Relaxed point defects in Y7Ge2S8Li3 (P-1)

Each is one defect in a periodic cell, named by the atoms that it adds and removes. Nearby atoms may have rearranged, and its site needn't be the most stable one. Unless it was free, the lattice is the bulk crystal's, which may come from another functional.

Li in place of one S atom (Ge6Li10S23Y21, charge +3), loosely relaxed in r2SCAN:
60
Lattice="2.2993 3.9022 -9.436 -8.0181 6.777 -0.0162 2.2857 9.6542 9.3904" pbc="T T T"
S -4.488 9.772 -7.219
S -0.87 7.874 -6.195
Li 0.7 3.35 -5.537
Li -4.353 9.377 -5.004
Li -2.398 8.145 -4.558
S -1.05 4.517 -4.264
S -2.466 10.913 -4.34
Li -0.051 6.963 -3.532
S 1.274 9.424 -3.398
S -5.755 9.577 -3.293
Y -3.373 5.18 -2.951
Y -4.432 11.932 -2.764
S -3.357 14.429 -2.475
S -2.127 7.648 -2.313
Y 0.039 3.433 -1.994
Y -0.997 10.196 -2.033
S -5.615 5.962 -1.485
S 1.272 5.964 -1.483
S 0.095 12.74 -1.51
Y -4.504 8.459 -1.075
Y 2.395 8.473 -1.056
Ge -2.207 4.24 -0.522
Ge -3.299 10.979 -0.489
Ge 3.547 10.996 -0.534
Y -0.992 6.725 0.009
Y -2.182 13.524 -0.025
Ge 0.09 9.254 0.434
Ge -1.057 16.024 0.396
Ge -6.759 9.235 0.494
Y -4.481 4.981 0.951
Y -5.58 11.754 1.046
Y 1.272 11.78 0.963
S -3.297 7.495 1.366
S -4.485 14.29 1.42
S 2.395 14.304 1.39
Y -1.063 3.302 1.796
Y -3.326 16.846 1.913
Y -2.138 10.077 1.994
S -1.035 12.595 2.347
S 0.141 5.75 2.378
Y -5.401 8.209 2.741
Y 0.117 15.106 2.801
Y 1.237 8.309 2.851
S -4.501 10.7 3.343
S 2.375 10.76 3.284
Li -1.947 6.381 3.809
Li -3.401 13.113 3.799
S -1.05 8.992 4.228
S -1.982 16.187 4.243
Li 0 11.486 4.692
Li -6.638 11.906 4.711
S -5.617 14.132 5.108
Li -3.265 9.994 5.53
Li -4.655 16.582 5.496
S -2.199 12.372 5.998
Y 0.09 8.041 6.502
S 1.201 10.575 6.964
Y -4.492 13.065 7.371
Y -1.099 11.345 8.308
Y -5.663 16.407 9.299

Li in place of one S atom (Ge6Li10S23Y21, charge +2, atomic moments summing to 0.4 μB), loosely relaxed in r2SCAN:
60
Lattice="2.2993 3.9022 -9.436 -8.0181 6.777 -0.0162 2.2857 9.6542 9.3904" pbc="T T T"
Y -2.244 8.918 -8.453
Y 1.147 7.21 -7.501
S -4.555 9.742 -7.114
Y -3.473 12.15 -6.616
S -1.13 7.935 -6.134
Li -0.047 10.444 -5.621
Li 1.125 3.639 -5.537
S 2.367 6.257 -5.217
Li 2.807 8.774 -4.807
Li -3.386 8.691 -4.749
S -1.158 4.461 -4.304
S -2.287 11.26 -4.315
Li -0.121 6.947 -3.937
Li -0.807 13.222 -3.748
S -5.702 9.529 -3.398
S 1.096 9.52 -3.352
Y -4.56 11.996 -2.961
Y -3.433 5.191 -2.941
S -3.403 14.516 -2.493
S -2.314 7.698 -2.421
Y -0.001 3.432 -2.053
Y -1.165 10.191 -2.022
S -5.712 6.009 -1.483
S 1.169 5.999 -1.486
S 0.039 12.731 -1.495
Y -4.602 8.525 -1.075
Y 2.276 8.518 -1.075
Ge -2.289 4.237 -0.542
Ge -3.431 11.049 -0.502
Ge 3.435 11.037 -0.52
Y -1.168 6.762 -0.062
Y -2.275 13.551 -0.073
Ge -6.876 9.285 0.436
Ge -1.143 16.054 0.409
Ge -0.022 9.271 0.453
Y -5.758 11.838 0.857
Y 1.178 11.803 0.997
S 2.272 14.323 1.344
S -3.453 7.549 1.404
S -4.584 14.305 1.372
Y -2.268 10.07 1.932
Y -3.425 16.883 1.925
S 0.006 5.805 2.305
S -1.15 12.6 2.319
Y 1.163 8.3 2.848
Y 0.032 15.127 2.81
S 2.295 10.772 3.295
Li -3.056 13.694 3.662
S -1.119 9.049 4.211
S -2.234 15.913 4.187
Li 0.02 11.556 4.628
Li -4.642 11.631 4.887
S -5.78 13.85 5.044
Li -4.516 16.838 5.474
S -2.409 12.358 5.927
Y 0.047 8.048 6.482
S 1.142 10.58 6.967
Y -4.579 13.161 7.464
Y -1.189 11.374 8.3
Y 2.273 9.651 9.354

Li in place of one Ge atom (Ge5Li10S24Y21, charge +3), loosely relaxed in r2SCAN:
60
Lattice="2.2993 3.9022 -9.436 -8.0181 6.777 -0.0162 2.2857 9.6542 9.3904" pbc="T T T"
Y -2.255 8.924 -8.46
Y 0.942 7.159 -7.206
S -4.552 9.807 -7.147
Y -3.381 12.217 -6.499
S -1.251 7.953 -6.063
Li 1.293 3.711 -5.727
Li -0.063 10.523 -5.428
S 2.36 6.134 -5.192
Li -3.427 8.685 -4.673
Li -4.532 15.445 -4.737
S -1.185 4.564 -4.332
S -2.306 11.222 -4.285
Li -0.228 7.078 -3.86
S 1.149 9.435 -3.378
S -5.675 9.462 -3.35
Y -3.437 5.198 -2.892
Y -4.567 11.947 -2.885
Y -0.061 3.349 -2.38
S -2.315 7.703 -2.366
S -3.445 14.458 -2.417
Y -1.094 10.197 -2.012
S 0.041 12.731 -1.488
S -5.703 6.023 -1.417
S 1.201 5.798 -1.299
Y -4.558 8.517 -1.061
Y 2.296 8.491 -1.058
Ge -2.153 4.152 -0.465
Ge -3.391 11.003 -0.485
Ge 3.48 11.054 -0.52
Y -2.213 13.552 -0.075
Y -1.128 6.755 -0.005
Li 0.329 4.114 0.232
Ge -1.147 16.075 0.406
Ge 0.022 9.244 0.456
Y 1.192 11.787 0.998
Y -5.399 11.932 1.166
S -3.496 7.557 1.381
S 2.311 14.322 1.411
S -4.517 14.381 1.396
Y -2.236 10.049 1.98
Y -3.423 16.921 1.954
S 0.128 5.618 2.233
S -1.118 12.58 2.33
Y -0.102 15.093 2.811
Y 1.176 8.332 2.878
S 2.293 10.795 3.315
S -4.532 10.734 3.356
Li -3.32 13.43 3.943
S -1.113 8.993 4.218
S -2.298 15.841 4.231
Li -0.132 11.497 4.577
S -5.736 14.057 5.099
Li -4.593 16.53 5.416
Li -3.439 9.832 5.555
S -2.265 12.389 6.052
Y 0.021 8.01 6.482
S 1.146 10.539 6.99
Y -4.581 13.063 7.363
Y -1.167 11.352 8.347
Y 2.268 9.661 9.355

Li in place of one Ge atom (Ge5Li10S24Y21, charge +5), loosely relaxed in r2SCAN:
60
Lattice="2.2993 3.9022 -9.436 -8.0181 6.777 -0.0162 2.2857 9.6542 9.3904" pbc="T T T"
Y -2.277 8.92 -8.467
S -4.554 9.859 -7.202
Y 0.865 7.193 -7.149
Y -3.299 12.148 -6.384
S -1.297 7.992 -6.052
Li 1.286 3.73 -5.776
Li -0.052 10.491 -5.395
S 2.398 6.11 -5.246
Li -3.421 8.663 -4.657
Li -4.522 15.412 -4.729
S -1.17 4.629 -4.365
S -2.301 11.175 -4.231
Li -0.225 7.083 -3.835
S 1.139 9.418 -3.381
S -5.684 9.449 -3.324
Y -3.438 5.168 -2.925
Y -4.601 11.946 -2.864
Y -0.093 3.362 -2.473
S -2.262 7.665 -2.377
S -3.449 14.448 -2.422
Y -1.083 10.197 -1.995
S 0.031 12.713 -1.468
S -5.689 6.025 -1.421
S 1.204 5.819 -1.294
Y -4.445 8.451 -1.148
Y 2.283 8.463 -1.081
Ge -2.08 4.131 -0.465
Ge -3.453 10.962 -0.451
Ge 3.46 11.022 -0.517
Y -2.23 13.544 -0.082
Y 4.51 13.467 -0.141
Y -1.128 6.788 0.021
Li 0.326 4.253 0.215
Ge -1.158 16.074 0.384
Ge 0.022 9.257 0.463
Y 1.172 11.807 1.035
Y -5.362 12.056 1.24
S -3.513 7.56 1.35
S 2.327 14.332 1.392
S -4.514 14.472 1.387
Y -2.245 10.046 2.009
Y -3.416 16.956 1.986
S 0.141 5.586 2.232
S -1.145 12.587 2.328
Y -0.116 15.104 2.796
Y 1.182 8.378 2.899
S 2.295 10.823 3.335
S -4.549 10.708 3.352
Li -3.293 13.457 3.966
S -1.129 8.976 4.224
S -2.288 15.86 4.237
Li -0.17 11.467 4.566
S -5.741 14.052 5.081
Li -4.584 16.521 5.431
Li -3.423 9.815 5.576
S -2.254 12.378 6.04
Y 0.01 7.993 6.46
S 1.15 10.529 6.977
Y -4.576 13.042 7.326
Y -1.16 11.346 8.339

Li in place of one Ge atom (Ge5Li10S24Y21, charge +4, atomic moments summing to 0.4 μB), loosely relaxed in r2SCAN:
60
Lattice="2.2993 3.9022 -9.436 -8.0181 6.777 -0.0162 2.2857 9.6542 9.3904" pbc="T T T"
Y -2.261 8.92 -8.468
Y 0.883 7.18 -7.181
S -4.549 9.832 -7.173
Y -3.339 12.18 -6.408
S -1.278 7.971 -6.052
Li 1.295 3.704 -5.729
Li -0.05 10.513 -5.414
S 2.362 6.128 -5.226
Li -3.439 8.68 -4.67
Li -4.531 15.437 -4.731
S -1.185 4.587 -4.355
S -2.293 11.196 -4.251
Li -0.219 7.081 -3.856
S 1.151 9.428 -3.377
S -5.685 9.46 -3.33
Y -3.443 5.183 -2.902
Y -4.578 11.955 -2.886
Y -0.091 3.363 -2.428
S -2.289 7.684 -2.373
S -3.445 14.459 -2.418
Y -1.083 10.194 -1.995
S 0.035 12.728 -1.479
S -5.696 6.028 -1.415
S 1.205 5.799 -1.299
Y -4.486 8.481 -1.109
Y 2.29 8.48 -1.062
Ge -2.119 4.139 -0.466
Ge -3.423 10.981 -0.48
Ge 3.467 11.033 -0.521
Y -2.23 13.54 -0.08
Y 4.53 13.493 -0.114
Y -1.128 6.77 0.008
Li 0.326 4.177 0.228
Ge -1.15 16.065 0.393
Ge 0.026 9.247 0.459
Y 1.183 11.792 1.01
Y -5.371 12.005 1.197
S -3.51 7.565 1.377
S 2.322 14.328 1.399
S -4.509 14.424 1.401
Y -2.232 10.057 1.986
Y -3.416 16.933 1.962
S 0.138 5.591 2.231
S -1.124 12.589 2.325
Y -0.116 15.099 2.801
Y 1.174 8.357 2.886
S -4.538 10.723 3.348
S 2.297 10.805 3.322
Li -3.316 13.438 3.951
S -1.12 8.987 4.221
S -2.294 15.853 4.236
Li -0.134 11.492 4.567
S -5.739 14.053 5.087
Li -4.596 16.524 5.417
Li -3.431 9.833 5.565
S -2.263 12.385 6.047
Y 0.017 8.004 6.474
S 1.152 10.54 6.988
Y -4.582 13.057 7.348
Y -1.161 11.352 8.34

Li in place of one Y atom (Ge6Li10S24Y20, charge -2), loosely relaxed in r2SCAN:
60
Lattice="2.2993 3.9022 -9.436 -8.0181 6.777 -0.0162 2.2857 9.6542 9.3904" pbc="T T T"
Y -5.693 10.686 -9.394
Y -2.263 8.987 -8.367
Y 1.203 7.211 -7.438
S -4.594 9.683 -7.063
Li -3.555 12.408 -6.53
S -1.148 7.924 -6.108
Li 1.35 3.791 -5.546
Li -0.11 10.523 -5.533
S 2.242 6.239 -5.139
Li -3.445 8.872 -4.796
S -1.175 4.445 -4.266
S -2.286 11.264 -4.322
Li 0.083 6.926 -3.987
S -5.708 9.517 -3.37
S 1.154 9.546 -3.372
Y -4.53 11.987 -3.012
Y -3.416 5.213 -2.889
S -2.303 7.722 -2.403
S -3.434 14.503 -2.424
Y -1.164 10.236 -2.069
Y 0.019 3.44 -1.965
S 1.174 5.998 -1.456
S -5.717 5.998 -1.44
S 0.03 12.773 -1.449
Y 2.257 8.52 -1.077
Y -4.606 8.511 -1.013
Ge -2.293 4.257 -0.475
Ge -3.42 11.046 -0.528
Ge 3.458 11.042 -0.521
Y -1.16 6.769 -0.02
Y -2.297 13.555 -0.045
Ge -0.015 9.29 0.435
Ge -1.151 16.069 0.434
Ge -6.871 9.28 0.466
Y -5.691 11.774 1.013
Y 1.175 11.797 0.991
S -3.403 7.551 1.379
S -4.614 14.335 1.368
S 2.272 14.333 1.399
Y -2.358 10.069 1.962
Y -3.436 16.895 1.951
S -1.128 12.601 2.321
S 0.024 5.831 2.351
Y 1.124 8.336 2.855
Y -0.017 15.113 2.856
S 2.266 10.786 3.302
S -4.547 10.928 3.327
Li -3.456 13.186 3.841
S -1.131 9.097 4.233
S -2.29 15.813 4.209
Li -6.817 11.489 4.603
Li -0.001 11.611 4.687
S -5.747 14.157 5.135
Li -3.575 9.781 5.352
Li -4.611 16.635 5.465
S -2.277 12.401 6.072
Y 0.006 8.097 6.511
S 1.136 10.589 7.032
Y -4.583 13.104 7.394
Y -1.172 11.403 8.374

Li in place of one Y atom (Ge6Li10S24Y20, charge -1, atomic moments summing to 0.6 μB), loosely relaxed in r2SCAN:
60
Lattice="2.2993 3.9022 -9.436 -8.0181 6.777 -0.0162 2.2857 9.6542 9.3904" pbc="T T T"
Y -2.262 8.978 -8.36
Y 1.162 7.222 -7.357
S -4.582 9.715 -7.085
Li -3.568 12.401 -6.449
S -1.166 7.934 -6.091
Li 1.371 3.788 -5.578
Li -0.112 10.548 -5.52
S 2.246 6.241 -5.131
Li -3.441 8.882 -4.801
S -1.167 4.456 -4.282
S -2.289 11.252 -4.311
Li 0.076 6.945 -3.957
S -5.687 9.518 -3.39
S 1.152 9.535 -3.371
Y -4.523 11.995 -3.002
Y -3.407 5.216 -2.902
S -2.305 7.712 -2.389
S -3.433 14.5 -2.417
Y 0.037 3.447 -2.068
Y -1.152 10.23 -2.056
S 1.168 5.992 -1.465
S 0.029 12.764 -1.452
S -5.684 5.984 -1.424
Y 2.251 8.513 -1.077
Y -4.599 8.514 -1.048
Ge -2.211 4.214 -0.464
Ge -3.438 11.042 -0.527
Ge 3.451 11.034 -0.522
Y -1.139 6.782 -0.007
Y -2.29 13.554 -0.043
Y -3.433 20.306 -0.023
Ge -0.016 9.289 0.447
Ge -1.141 16.07 0.429
Ge -6.943 9.329 0.451
Y -5.688 11.831 1.021
Y 1.164 11.794 0.994
S -3.444 7.564 1.354
S 2.279 14.328 1.402
S -4.6 14.356 1.37
Y -2.361 10.072 1.959
Y -3.427 16.906 1.952
S -1.134 12.602 2.326
S 0.009 5.834 2.363
Y -0.023 15.11 2.843
Y 1.124 8.341 2.862
S 2.276 10.792 3.3
S -4.579 10.894 3.31
Li -3.455 13.181 3.847
S -1.14 9.093 4.229
S -2.279 15.821 4.215
Li -6.81 11.499 4.615
Li -0.007 11.602 4.672
S -5.739 14.15 5.135
Li -3.59 9.762 5.358
Li -4.616 16.609 5.444
S -2.267 12.408 6.075
Y 0.004 8.084 6.501
S 1.148 10.586 7.024
Y -4.58 13.094 7.393
Y -1.169 11.379 8.368

Y in place of one S atom (Ge6Li9S23Y22, charge +1), loosely relaxed in r2SCAN:
60
Lattice="2.2993 3.9022 -9.436 -8.0181 6.777 -0.0162 2.2857 9.6542 9.3904" pbc="T T T"
Y -2.279 8.937 -8.467
S -4.558 9.699 -7.05
Y -3.417 12.156 -6.596
S -0.643 7.608 -5.763
Li 1.226 3.393 -5.62
Y 1.852 7.778 -4.64
Li -3.644 8.73 -4.621
S -1.333 4.264 -4.272
S -2.276 11.186 -4.316
Li -0.769 6.47 -3.601
S -5.733 9.447 -3.378
S 1.098 9.76 -3.206
Y -3.573 5.164 -2.91
Y -4.53 11.868 -2.948
S -3.632 14.555 -2.689
S -2.367 7.691 -2.372
Y -0.008 3.455 -2.047
S 1.078 6.153 -1.976
Y -1.218 10.26 -1.941
S -0.018 12.781 -1.475
S -5.714 5.961 -1.386
Y -4.619 8.5 -1.036
Y 2.269 8.544 -0.995
Ge -2.302 4.275 -0.531
Ge 3.437 11.04 -0.485
Ge -3.482 11.054 -0.509
Y -1.194 6.77 -0.066
Y 4.581 13.545 -0.055
Y -2.317 13.558 -0.063
Ge -6.847 9.275 0.429
Ge -0.023 9.226 0.465
Ge -1.149 16.06 0.451
Y 1.157 11.777 0.991
Y -5.689 11.739 1.082
S 2.249 14.276 1.323
S -3.437 7.51 1.423
S -4.631 14.296 1.383
Y -1.176 3.164 1.673
Y -2.253 10.065 1.936
Y -3.422 16.853 1.919
S -1.178 12.618 2.295
S 0.063 5.649 2.647
Y 0.051 15.052 2.817
Y 1.17 8.342 2.882
S -4.518 10.726 3.269
S 2.278 10.812 3.298
Li -3.103 13.469 3.777
Li -2.293 6.849 3.953
S -1.115 9.099 4.237
S -2.211 15.89 4.188
Li -5.758 12.12 4.579
Li -0.055 11.569 4.692
S -5.641 14.338 5.186
Li -4.642 16.723 5.435
Li -3.384 9.844 5.476
S -2.375 12.352 6.03
Y 0.027 8.218 6.567
S 1.143 10.625 7.029
Y -4.628 13.132 7.459
Y -1.223 11.387 8.34

Y in place of one S atom (Ge6Li9S23Y22, charge +3), loosely relaxed in r2SCAN:
60
Lattice="2.2993 3.9022 -9.436 -8.0181 6.777 -0.0162 2.2857 9.6542 9.3904" pbc="T T T"
S -4.427 9.697 -7.189
S -0.98 7.813 -6.11
Li 0.862 3.451 -5.573
Li -4.382 10.056 -5.005
Li -2.922 8.021 -4.678
S -1.01 4.499 -4.269
S -2.343 11.126 -4.328
Y 0.165 6.962 -3.826
S 1.241 9.429 -3.389
S -5.684 9.464 -3.316
Y -3.356 5.097 -2.897
Y -4.43 12.013 -2.829
S -2.112 7.63 -2.404
S -3.347 14.464 -2.431
Y 0.082 3.372 -1.987
Y -1.049 10.238 -2.003
S -5.578 5.941 -1.46
S 1.261 5.978 -1.483
S 0.114 12.719 -1.505
Y -4.494 8.48 -1.066
Y 2.412 8.502 -0.997
Ge -2.164 4.202 -0.482
Ge -3.328 10.995 -0.497
Ge 3.568 11.005 -0.517
Y -7.917 6.744 -0.056
Y -1.025 6.702 0.044
Y -2.189 13.512 -0.038
Ge -6.747 9.245 0.44
Ge 0.081 9.24 0.435
Ge -1.051 16.014 0.412
Y -4.453 4.983 0.956
Y -5.584 11.771 1.038
Y 1.278 11.76 0.972
S -3.328 7.5 1.383
S -4.489 14.29 1.402
S 2.399 14.27 1.397
Y -1.003 3.242 1.9
Y -3.323 16.842 1.946
Y -2.167 10.062 1.974
S -1.032 12.542 2.329
S 0.125 5.761 2.391
Y -5.5 8.34 2.788
Y 0.066 14.997 2.772
Y 1.249 8.303 2.86
S -4.472 10.774 3.322
S 2.375 10.765 3.306
Li -1.987 6.614 3.772
Li -3.273 13.286 3.857
S -1.046 8.986 4.23
S -2.125 15.807 4.217
Li -6.593 11.762 4.632
Li 0.011 11.341 4.666
S -5.638 14.082 5.112
Li -3.347 9.899 5.529
Li -4.571 16.563 5.477
S -2.17 12.321 6.033
Y 0.128 8.052 6.505
S 1.226 10.541 6.979
Y -4.48 13.05 7.369
Y -1.075 11.323 8.35

Y in place of one S atom (Ge6Li9S23Y22, charge +5), relaxed in r2SCAN:
60
Lattice="2.2993 3.9022 -9.436 -8.0181 6.777 -0.0162 2.2857 9.6542 9.3904" pbc="T T T"
S -4.448 9.749 -7.128
S -0.958 7.835 -6.105
Li 0.861 3.311 -5.658
Li -4.187 9.921 -4.922
Li -2.912 7.882 -4.747
S -0.968 4.557 -4.277
S -2.343 11.218 -4.3
Y -0.012 7.036 -3.715
S 1.256 9.401 -3.409
S -5.684 9.591 -3.33
Y -3.412 5.078 -2.942
Y -4.384 11.972 -2.696
S -2.189 7.679 -2.418
S -3.363 14.457 -2.443
Y 0.061 3.385 -2.004
Y -1.016 10.269 -1.993
S -5.591 5.962 -1.473
S 1.262 5.984 -1.518
S 0.124 12.724 -1.487
Y -4.525 8.48 -1.079
Y 2.421 8.5 -0.995
Ge -2.198 4.238 -0.524
Ge -3.297 10.975 -0.456
Ge 3.57 11.009 -0.516
Y -7.934 6.748 -0.054
Y -1.02 6.729 0.038
Y -2.176 13.518 -0.013
Ge 0.076 9.244 0.431
Ge -1.052 16.023 0.408
Ge -6.769 9.253 0.474
Y -4.503 4.984 0.934
Y 1.282 11.763 0.978
Y -5.579 11.764 1.084
S -3.299 7.493 1.35
S -4.493 14.284 1.403
S 2.422 14.285 1.425
Y -1.086 3.303 1.775
Y -3.339 16.832 1.943
Y -2.133 10.072 2.022
S -1.016 12.549 2.343
S 0.11 5.737 2.372
Y -5.381 8.279 2.713
Y 0.08 14.996 2.754
Y 1.243 8.286 2.871
S -4.486 10.747 3.336
S 2.363 10.737 3.3
Li -1.991 6.583 3.794
Li -3.28 13.269 3.823
S -1.048 8.962 4.238
S -2.139 15.788 4.189
Li 0.011 11.34 4.681
Li -6.468 11.859 4.673
S -5.621 14.112 5.118
Li -3.365 9.863 5.534
Li -4.628 16.528 5.47
S -2.181 12.309 6.016
Y 0.133 8.058 6.506
S 1.228 10.555 6.978
Y -4.485 13.051 7.364
Y -1.091 11.322 8.32

Y in place of one S atom (Ge6Li9S23Y22, charge +4, atomic moments summing to 0.4 μB), relaxed in r2SCAN:
60
Lattice="2.2993 3.9022 -9.436 -8.0181 6.777 -0.0162 2.2857 9.6542 9.3904" pbc="T T T"
S -4.437 9.726 -7.18
S -0.964 7.827 -6.113
Li 0.809 3.375 -5.603
Li -4.348 9.988 -4.99
Li -2.896 8.006 -4.69
S -0.995 4.524 -4.269
S -2.367 11.119 -4.324
Y 0.104 6.986 -3.786
S 1.254 9.419 -3.395
S -5.697 9.519 -3.314
Y -3.384 5.091 -2.915
Y -4.41 11.985 -2.767
S -2.129 7.645 -2.404
S -3.351 14.455 -2.436
Y 0.065 3.376 -1.985
Y -1.033 10.247 -1.998
S -5.584 5.956 -1.468
S 1.263 5.977 -1.496
S 0.118 12.722 -1.5
Y -4.501 8.481 -1.072
Y 2.417 8.499 -0.993
Ge -2.18 4.219 -0.494
Ge -3.313 10.985 -0.479
Ge 3.569 11.005 -0.52
Y -7.928 6.746 -0.062
Y -1.016 6.714 0.045
Y -2.183 13.511 -0.028
Ge 0.082 9.242 0.435
Ge -1.054 16.017 0.409
Ge -6.752 9.247 0.457
Y -4.476 4.979 0.943
Y 1.28 11.761 0.973
Y -5.574 11.767 1.062
S -3.311 7.495 1.369
S -4.486 14.289 1.407
S 2.409 14.276 1.414
Y -1.038 3.27 1.845
Y -3.329 16.84 1.942
Y -2.151 10.067 1.994
S -1.022 12.547 2.338
S 0.123 5.747 2.384
Y -5.439 8.3 2.748
Y 0.068 15.006 2.765
Y 1.248 8.294 2.866
S -4.479 10.752 3.331
S 2.37 10.751 3.302
Li -1.985 6.597 3.773
Li -3.276 13.29 3.844
S -1.049 8.973 4.232
S -2.123 15.826 4.211
Li -6.547 11.805 4.647
Li 0.008 11.334 4.67
S -5.627 14.097 5.114
Li -3.339 9.904 5.533
Li -4.574 16.563 5.473
S -2.174 12.32 6.025
Y 0.131 8.054 6.503
S 1.222 10.551 6.978
Y -4.483 13.051 7.364
Y -1.083 11.324 8.34

Y in place of one Li atom (Ge6Li8S24Y22, charge +2), loosely relaxed in r2SCAN:
60
Lattice="2.2993 3.9022 -9.436 -8.0181 6.777 -0.0162 2.2857 9.6542 9.3904" pbc="T T T"
Y -2.259 8.933 -8.419
Y 1.109 7.183 -7.506
S -4.574 9.725 -7.076
Y -3.426 12.179 -6.616
S -1.143 7.933 -6.111
Li 1.071 3.518 -5.553
Li -0.098 10.515 -5.599
S 2.346 6.26 -5.187
Li -3.423 8.713 -4.759
Y 3.441 8.73 -4.739
S -1.154 4.474 -4.283
S -2.295 11.255 -4.3
Li -0.203 6.901 -3.91
S -5.719 9.51 -3.375
S 1.185 9.526 -3.368
Y -3.424 5.206 -2.911
Y -4.569 11.938 -2.926
S -2.29 7.72 -2.407
S -3.462 14.514 -2.43
Y -0.004 3.449 -2.013
Y -1.159 10.23 -2.033
S -5.706 6.006 -1.456
S 1.167 6.004 -1.463
S 0.004 12.782 -1.487
Y -4.604 8.511 -1.06
Y 2.262 8.524 -0.98
Ge -2.279 4.272 -0.493
Ge -3.405 11.043 -0.512
Ge 3.447 11.05 -0.509
Y -1.161 6.779 -0.053
Y 0.001 0.003 -0.003
Y -2.276 13.55 -0.014
Ge -6.88 9.289 0.444
Ge -0.031 9.284 0.442
Ge -1.158 16.061 0.422
Y -5.694 11.81 0.908
Y 1.166 11.815 0.994
S -3.437 7.553 1.419
S -4.605 14.327 1.393
S 2.27 14.32 1.388
Y -3.434 16.88 1.946
Y -2.275 10.104 1.968
S -1.145 12.614 2.34
S 0.031 5.816 2.365
Y -0.01 15.126 2.842
Y 1.133 8.397 2.858
S -4.626 10.805 3.299
S 2.286 10.823 3.309
Li -3.218 13.428 3.839
S -1.135 9.081 4.235
S -2.282 15.854 4.213
Li -0.011 11.614 4.693
S -5.784 14.074 5.117
Li -3.34 9.811 5.53
Li -4.503 16.817 5.486
S -2.293 12.399 6.044
Y -0.009 8.147 6.547
S 1.137 10.601 7.007
Y -4.548 13.147 7.434
Y -1.174 11.401 8.352
